Pt4Cu3AgAs8 (P-3m1)

Pt4Cu3AgAs8 was modelled from PtAgBi2 (P-3m1; itself a constructed crystal) by replacing 75% of the Ag by Cu in an ordered pattern, then replacing Bi by As.

Method
r2SCAN: meta-GGA DFT (VASP), gave the structure
PBEsol: plane-wave DFT (VASP), relaxed for itself
MACE-MPA-0: machine-learned potential, relaxed for itself

Computing times, on virtual CPUs of a shared Intel Xeon server
Method | k-points | One run
r2SCAN (VASP) | 6×4×4 | 5.7 min on 8 CPUs
PBEsol (VASP) | 6×4×4 | 2.5 min on 4 CPUs
MACE-MPA-0 | n/a | under 1 s on 1 CPU
One run is the wall time to compute the 16-atom cell from scratch, at fixed geometry with those k-points, plus any analysis of its bands, orbitals and charges, which differs between methods.

The density of states is a broadened average over interpolated bands, and can be 20% or more from the value at the Fermi level itself.

Structure
data_Pt4Cu3AgAs8
_symmetry_space_group_name_H-M 'P-3m1'
_symmetry_Int_Tables_number 164
_cell_length_a 7.824
_cell_length_b 7.824
_cell_length_c 5.335
_cell_angle_alpha 90
_cell_angle_beta 90
_cell_angle_gamma 120
loop_
_atom_site_label
_atom_site_fract_x
_atom_site_fract_y
_atom_site_fract_z
Cu1 0 0.5 0.5
Ag1 0 0 0.5
Pt1 0 0.5 0
Pt2 0 0 0
As1 0.1703 0.3406 0.2241
As2 0.6667 0.3333 0.2403

Properties
Property | Method and value
Formation energy (eV/atom) | r2SCAN gives −0.163, PBEsol gives −0.148, MACE-MPA-0 gives −0.145
Volume per atom (Å³) | r2SCAN gives 17.68, PBEsol gives 17.32, MACE-MPA-0 gives 18.22
Bulk modulus (GPa) | MACE-MPA-0 gives 99
Density of states within 0.4 eV of E_F (states/eV per atom) | r2SCAN gives 0.38, PBEsol gives 0.41

It has no band gap in r2SCAN, and the states at the Fermi level are mainly As p and Pt d.

Stability
At 0 K, MACE-MPA-0 finds no imaginary vibration in a supercell of 32 atoms.